Relaxed crystal structures

PdSb (P63/mmc), relaxed in PBEsol:
{"group": "P6_3/mmc", "cell": {"a": 4.087, "c": 5.575}, "sites": [["Pd", "2a", 0, 0, 0], ["Sb", "2c", "1/3", "2/3", 0.25]]}

NiCu7 (R-3m), relaxed in r2SCAN:
{"group": "R-3m", "cell": {"a": 2.514, "c": 49.416}, "sites": [["Ni", "3a", 0, 0, 0], ["Cu", "3b", 0, 0, 0.5], ["Cu", "6c", 0, 0, 0.1247], ["Cu", "6c", 0, 0, 0.2505], ["Cu", "6c", 0, 0, 0.3743]]}
